Relaxed structures: Hf3Mo on amorphous SiO2

The learned potential PET-MAD made the oxide and the electrode by melting and quenching. DFT then relaxed the atoms toward forces of 0.1 eV/Å.

A periodic stack of oxide and electrode (Hf44Mo14O68Si34), relaxed in r2SCAN:
160
Lattice="10.5 0 0 0 10.5 0 0 0 24.5187" pbc="T T T"
O 6.428 3.603 0.19
O 9.53 3.234 0.424
Si 6.874 5.126 0.406
Si 4.109 6.257 0.427
O 8.014 0.067 0.478
O 3.27 4.879 0.631
O 5.513 9.94 0.612
O 0.88 5.831 0.823
O 5.632 6.02 0.832
Si 0.525 7.417 0.763
O 9.407 7.543 0.857
Si 4.185 0.338 1.004
O 3.589 7.368 1.449
O 1.322 3.225 1.473
Si 1.897 4.749 1.488
O 8.048 5.29 1.501
O 3.112 9.921 1.741
Si 10.281 2.768 1.8
O 9.959 1.153 1.94
Si 8.438 0.554 1.982
O 4.465 1.557 2.025
Si 8.62 6.709 1.991
O 1.232 8.195 2
Si 2.8 8.464 2.31
O 7.514 1.802 2.441
O 7.337 7.53 2.516
O 2.164 5.154 3.034
O 5.747 3.615 3.086
O 8.17 9.906 3.115
O 9.842 3.497 3.172
O 9.709 6.593 3.162
Si 4.596 2.454 3.342
Si 6.907 2.613 3.689
Si 7.398 8.599 3.704
O 3.286 8.461 3.852
O 3.219 2.933 3.964
O 5.905 8.782 4.255
O 5.678 1.678 4.422
Si 2.44 4.323 4.401
O 7.931 3.085 4.796
Si 9.633 3.633 4.845
Si 9.557 6.733 4.759
O 8.354 7.963 4.935
Si 4.429 8.749 4.967
O 1.03 3.898 5.106
O 9.186 5.237 5.213
O 3.304 5.143 5.445
O 0.388 7.356 5.399
O 4.342 10.163 5.787
O 4.183 7.727 6.208
Hf 5.891 0.887 6.61
Mo 8.895 1.855 6.637
Hf 8.382 9.514 6.73
Hf 0.738 3.226 7.107
Si 0.637 7.659 7.053
Hf 3.163 6.111 7.189
Hf 3.828 9.272 7.772
Hf 0.547 0.056 7.871
Hf 8.423 3.869 8.302
Mo 0.339 5.573 8.64
Hf 3.045 1.818 8.655
Mo 9.46 8.277 8.752
Hf 8.45 0.933 9.21
Mo 5.518 0.979 9.196
Hf 6.626 8.892 9.198
Hf 5.267 3.847 9.387
Hf 1.755 7.852 9.413
Mo 2.496 4.725 9.58
Hf 4.466 6.813 9.891
Hf 0.389 2.974 10.249
Hf 7.68 6.13 10.248
Mo 4.04 9.598 10.673
Hf 1.41 0.108 10.767
Hf 7.582 3.26 11.273
Hf 10.497 6.046 11.303
Hf 9.059 8.782 11.321
Hf 3.909 2.077 11.532
Hf 6.518 0.192 11.688
Mo 6.059 7.855 11.856
Hf 9.365 1.107 12.295
Hf 5.295 5.032 12.45
Hf 2.204 4.485 12.541
Hf 3.033 7.468 12.475
Mo 1.669 1.771 13.264
Hf 8.134 6.376 13.324
Hf 9.7 3.788 13.549
Hf 0.959 9.575 13.535
Hf 4.185 10.296 13.697
Hf 8.046 9.391 14.145
Hf 6.92 1.8 14.159
Hf 0.534 6.658 14.33
Hf 4.05 2.888 14.427
Hf 5.515 7.261 14.532
Mo 10.164 1.018 14.93
Mo 3.344 5.587 14.992
Hf 6.653 4.524 15.312
Mo 1.456 3.943 15.445
Hf 2.855 8.325 15.776
Mo 9.58 5.006 15.868
Hf 8.043 7.188 16.347
Hf 2.076 1.043 16.376
Hf 10.453 9.006 16.383
Mo 5.489 9.344 16.486
Hf 8.698 2.419 16.654
Mo 7.967 10.078 16.658
Hf 5.435 1.515 16.826
Hf 1.378 6.108 17.24
Hf 4.924 6.787 17.364
O 7.107 1.725 18.039
O 1.333 1.78 18.116
Si 7.102 8.722 18.5
Hf 4.072 9.784 18.692
O 9.297 1.973 18.852
O 6.542 7.058 18.901
Si 0.356 2.035 19.334
O 1.77 5.776 19.415
Si 7.779 1.941 19.497
O 5.188 2.531 19.718
Si 3.731 1.77 20.009
O 0.393 3.53 20.013
O 7.49 3.413 20.096
O 5.495 5.185 20.146
O 7.623 8.878 20.115
O 2.917 3.261 20.169
Si 1.752 4.305 20.343
O 5.308 9.901 20.314
Si 6.477 6.465 20.439
O 0.509 0.916 20.483
Si 5.947 3.68 20.544
O 7.503 0.887 20.672
Si 1.897 6.674 20.858
O 7.893 5.917 20.976
O 3.304 7.431 20.95
Si 6.788 9.949 21.007
O 0.763 7.754 21.181
O 3.828 1.35 21.628
O 5.766 7.409 21.553
O 1.823 5.253 21.687
Si 0.405 0.604 22.059
O 5.744 3.547 22.141
Si 4.316 7.775 22.189
O 9.938 9.814 22.329
Si 8.591 5.848 22.441
Si 10.463 8.282 22.514
O 1.8 10.478 22.521
O 6.915 9.693 22.64
Si 3.364 0.271 22.709
O 9.662 4.631 22.654
O 9.217 7.3 22.658
O 4.092 9.301 22.66
O 0.068 2.005 22.814
O 8.081 2.626 22.864
Si 6.551 2.804 23.317
Si 9.524 3.14 23.331
O 4.003 6.782 23.418
O 7.405 5.678 23.508
O 6.026 1.337 23.605
O 0.906 8.062 23.833
Si 6.67 10.437 24.075
O 3.512 0.902 24.183

A periodic stack of oxide and electrode (Hf44Mo14O68Si34), relaxed in r2SCAN:
160
Lattice="10.5 0 0 0 10.5 0 0 0 26.7122" pbc="T T T"
O 6.796 7.501 0.03
Si 3.263 8.233 0.218
O 5.47 5.208 0.357
Si 5.136 3.645 0.596
O 6.57 2.882 0.738
O 9.231 3.641 0.795
Si 0.179 4.407 0.836
O 1.436 3.387 1.01
Si 5.804 6.66 0.989
O 4.42 7.5 1.093
O 2.41 9.219 1.147
O 7.362 9.82 1.196
Si 7.953 3.016 1.606
O 4.075 3.464 1.818
O 2.674 1.221 1.891
Si 2.584 2.824 2.013
O 8.374 1.549 2.136
O 0.118 5.456 2.073
O 6.563 6.442 2.406
Si 2.381 10.212 2.408
Si 7.856 0.064 2.554
O 7.545 3.981 2.842
O 0.959 10.162 3.144
O 8.982 9.642 3.207
O 2.1 3.273 3.483
Si 7.285 5.449 3.475
Si 10.343 6.112 3.535
O 0.209 7.671 3.51
O 3.507 9.679 3.456
O 6.699 0.26 3.692
O 8.763 5.966 3.919
Si 10.376 9.22 3.908
O 0.872 5.349 4.581
Si 2.101 4.295 4.705
O 6.24 5.308 4.7
O 3.568 4.957 4.892
Si 3.427 9.98 5.042
O 2.78 0.992 5.104
Si 6.51 10.479 5.284
O 10.371 9.445 5.484
O 4.94 10.101 5.638
Si 4.952 5.302 5.691
O 7.347 9.17 5.707
O 2.682 8.925 5.979
O 1.804 3.378 6.053
O 6.568 1.305 6.25
Si 2.252 1.8 6.386
O 4.739 6.72 6.468
O 5.354 4.246 6.891
Si 7.923 8.121 6.918
O 1.097 0.993 7.153
O 3.505 1.929 7.445
Hf 7.069 2.999 7.541
Hf 10.425 9.475 7.482
Hf 3.133 7.756 7.584
Hf 5.113 0.528 7.918
Hf 1.266 4.934 8.007
Hf 5.889 6.439 8.298
Si 8.684 0.902 8.432
Hf 8.889 6.326 8.582
Hf 4.314 3.475 8.838
Hf 1.565 1.481 9.179
Hf 9.568 3.196 9.432
Mo 0.827 7.128 9.395
Hf 7.59 9.154 9.373
Mo 4.869 8.96 9.832
Mo 6.582 1.517 9.856
Mo 7.308 4.627 10.137
Hf 2.078 9.247 10.162
Hf 3.525 6.362 10.272
Mo 2.075 4.023 10.364
Hf 9.741 0.18 10.892
Hf 3.927 1.29 11.182
Hf 6.459 7.056 11.396
Hf 9.981 5.189 11.526
Hf 5.329 4.056 11.798
Hf 0.699 2.333 11.921
Hf 9.32 8.024 11.919
Hf 8.076 2.587 11.976
Mo 4.264 9.078 12.221
Hf 6.898 10.156 12.252
Hf 1.65 7.137 12.432
Hf 2.739 4.308 12.976
Hf 1.871 10.179 13.059
Mo 5.193 1.756 13.499
Hf 7.584 5.005 13.771
Hf 4.376 6.683 13.781
Hf 9.623 10.258 14.089
Hf 7.1 7.969 14.272
Hf 10.425 3.45 14.576
Hf 9.852 6.614 14.643
Hf 2.795 2.222 14.801
Hf 4.416 9.779 14.934
Hf 7.359 1.904 14.962
Hf 5.269 4.159 15.496
Hf 1.872 8.054 15.483
Hf 2.419 5.111 15.911
Mo 1.54 0.204 15.959
Mo 7.112 9.878 16.125
Mo 9.608 1.31 16.392
Mo 8.527 3.982 16.355
Mo 4.486 7.184 16.352
Hf 7.452 6.428 16.84
Hf 4.663 1.347 16.981
Mo 10.292 5.504 16.987
Hf 9.764 8.923 17.021
Hf 0.988 2.895 17.436
Mo 2.672 9.682 17.821
Hf 7.559 1.085 17.936
Hf 5.321 9.024 17.983
Hf 2.447 7.085 18.342
O 9.11 6.821 18.426
Si 0.515 9.148 19.393
O 0.905 2.502 19.771
O 1.76 10.415 19.825
Si 9.809 6.525 19.868
O 0.723 7.397 19.87
O 10.377 5.002 20.047
Si 1.595 1.25 20.7
Si 0.092 3.596 20.751
O 10.071 9.355 20.79
O 9.18 2.912 21.006
O 8.739 6.716 21.083
O 2.872 2.037 21.342
O 6.671 2.719 21.605
O 6.289 7.495 21.841
O 0.599 0.907 21.949
O 8.462 0.585 21.983
Si 8.169 2.156 21.999
O 3.492 7.294 21.997
O 0.998 3.702 22.095
O 3.416 4.64 22.127
Si 9.897 10.297 22.056
Si 7.651 6.699 22.276
Si 2.554 3.281 22.368
O 7.148 5.206 22.664
Si 4.941 7.688 22.72
Si 6.752 3.68 22.965
Si 3.336 5.989 23.032
O 4.957 9.157 23.352
O 8.115 2.881 23.481
O 9.92 9.519 23.463
O 8.272 7.434 23.581
O 4.728 6.444 23.81
O 2.894 2.791 23.868
O 5.457 3.44 23.864
O 2.103 5.831 24.058
Si 9.392 8.299 24.386
O 4.61 0.934 24.513
Si 4.33 2.511 24.574
O 0.157 7.377 24.729
Si 4.948 9.889 24.796
Si 1.241 6.369 25.343
O 6.398 9.81 25.48
O 3.877 9.131 25.731
O 8.784 8.872 25.775
O 4.297 3.008 26.09
O 0.467 5.198 26.153
O 2.259 7.122 26.336
Si 7.347 9.008 26.513

A periodic stack of oxide and electrode (Hf44Mo14O68Si34), relaxed in r2SCAN:
160
Lattice="10.5 0 0 0 10.5 0 0 0 27.5721" pbc="T T T"
O 4.779 2.404 0.35
Si 9.045 8.345 1.128
O 2.809 1.114 1.321
Si 6.12 9.596 1.312
O 7.592 8.961 1.484
O 10.131 9.417 1.619
O 9.514 6.952 1.841
O 5.976 0.645 1.876
Si 5.287 2.118 1.861
O 5.244 8.568 2.203
O 0.634 1.135 2.376
O 6.024 3.444 2.51
Si 2.183 1.569 2.808
Si 10.187 10.455 2.834
O 1.58 6.622 2.851
O 4.015 2.421 2.976
Si 10.467 6.424 3.055
O 3.785 5.075 3.174
O 8.686 0.434 3.278
O 10.258 4.84 3.254
Si 4.77 3.845 3.546
O 1.605 2.954 3.568
Si 5.247 8.093 3.731
Si 2.832 6.24 3.821
O 2.724 0.469 3.906
O 3.769 7.532 4.021
O 9.322 2.713 4.243
Si 0.197 3.565 4.153
O 0.311 9.805 4.186
O 6.339 6.983 4.293
O 10.009 7.207 4.395
Si 8.513 1.365 4.603
O 5.563 9.403 4.65
O 6.932 1.498 4.958
O 5.242 3.943 5.058
O 2.275 5.839 5.289
Si 2.984 0.438 5.495
O 0.531 3.968 5.693
Si 0.154 10.272 5.728
O 4.225 1.5 5.759
O 9.31 0.677 5.857
Si 6.748 6.905 5.883
Si 9.809 7.481 5.971
Si 5.819 1.498 6.147
O 1.498 0.591 6.188
O 8.21 7.499 6.214
Si 5.131 9.286 6.224
O 3.535 9.552 6.173
Si 1.246 5.23 6.395
O 10.416 8.884 6.531
O 6.712 5.432 6.552
Si 5.416 4.308 6.747
O 5.644 7.831 6.695
O 0.086 6.326 6.792
O 5.931 0.037 6.981
O 6.217 2.752 7.103
O 1.901 4.959 7.835
Hf 3.727 4.375 8.878
Hf 7.143 5.763 9.204
Hf 6.487 2.886 9.402
Hf 5.589 10.399 9.392
Hf 0.965 6.099 9.573
Hf 2.522 0.115 9.919
Hf 3.992 7.655 10
Hf 9.704 9.182 10.13
Mo 4.167 2.237 10.647
Hf 1.416 3.031 11.006
Mo 9.123 6.688 11.025
Hf 8.862 4.034 11.066
Mo 2.957 5.428 11.208
Hf 6.826 8.077 11.224
Hf 7.649 0.654 11.584
Hf 5.762 4.624 11.647
Mo 4.539 9.73 11.687
Hf 1.666 8.466 11.946
Mo 10.407 0.561 12.055
Mo 2.345 0.941 12.578
Hf 0.495 5.637 12.764
Mo 3.037 3.711 13.098
Hf 4.263 6.918 13.07
Hf 5.251 1.589 13.235
Hf 9.434 8.488 13.212
Hf 7.668 3.197 13.561
Hf 7.552 6.185 13.727
Mo 6.47 9.102 13.742
Hf 0.216 2.751 13.88
Hf 3.621 9.606 14.197
Hf 8.518 0.587 14.654
Hf 0.868 10.316 14.783
Hf 4.996 4.466 14.881
Hf 1.779 7.383 14.987
Hf 3.12 1.91 15.357
Mo 5.154 7.623 15.549
Hf 1.937 4.497 15.787
Hf 5.756 0.101 15.974
Hf 9.744 5.618 16.002
Hf 8.114 8.331 16.004
Hf 7.277 2.77 16.521
Hf 0.071 2.086 16.821
Hf 6.964 5.731 17.05
Mo 0.06 9.167 17.105
Mo 3.81 6.317 17.288
Hf 2.888 9.388 17.312
Mo 4.413 3.69 17.619
Si 1.342 6.94 17.697
Hf 8.142 0.25 17.997
Mo 2.46 1.8 18.131
Hf 5.814 8.315 18.1
Hf 9.024 3.991 18.606
Hf 1.657 4.432 18.712
Hf 9.284 7.467 18.73
Hf 5.108 0.887 18.762
Mo 6.318 3.32 19.063
Hf 0.736 0.112 19.604
Hf 5.28 5.679 19.555
O 6.825 10.237 19.694
Hf 3.693 2.975 20.28
O 8.694 8.468 20.463
O 6.126 7.997 20.723
Si 7.335 9.19 20.848
O 9.939 0.923 20.986
O 1.415 9.423 21.077
O 4.592 6.196 21.658
O 2.072 6.901 21.668
O 3.871 8.77 21.914
Si 5.103 7.752 21.958
Si 2.243 8.51 22.038
O 2.673 4.343 22.23
O 0.276 3.03 22.328
Si 10.288 1.452 22.432
Si 3.123 5.911 22.374
O 7.147 9.773 22.383
Si 1.338 3.91 23.132
O 0.951 0.686 23.372
O 5.869 7.806 23.369
O 0.711 5.317 23.645
O 9.182 1.215 23.673
O 1.981 8.544 23.669
Si 6.676 9.151 23.826
O 3.447 6.398 23.891
O 1.938 3.156 24.42
Si 10.396 0.613 24.638
O 7.903 8.686 24.737
Si 2.744 7.609 24.763
O 5.672 10.05 24.754
O 9.732 6.86 25.09
Si 0.485 5.847 25.177
O 10.222 9.637 25.278
Si 9.252 8.35 25.536
O 1.706 6.791 25.708
O 3.767 8.477 25.664
O 0.241 1.704 25.811
Si 1.187 3.03 25.856
Si 4.68 9.779 26.031
O 0.4 4.466 26.072
O 3.698 0.537 26.379
O 2.341 2.803 26.951
O 9.03 8.203 27.113
O 5.59 9.511 27.355
Si 3.372 1.684 27.493
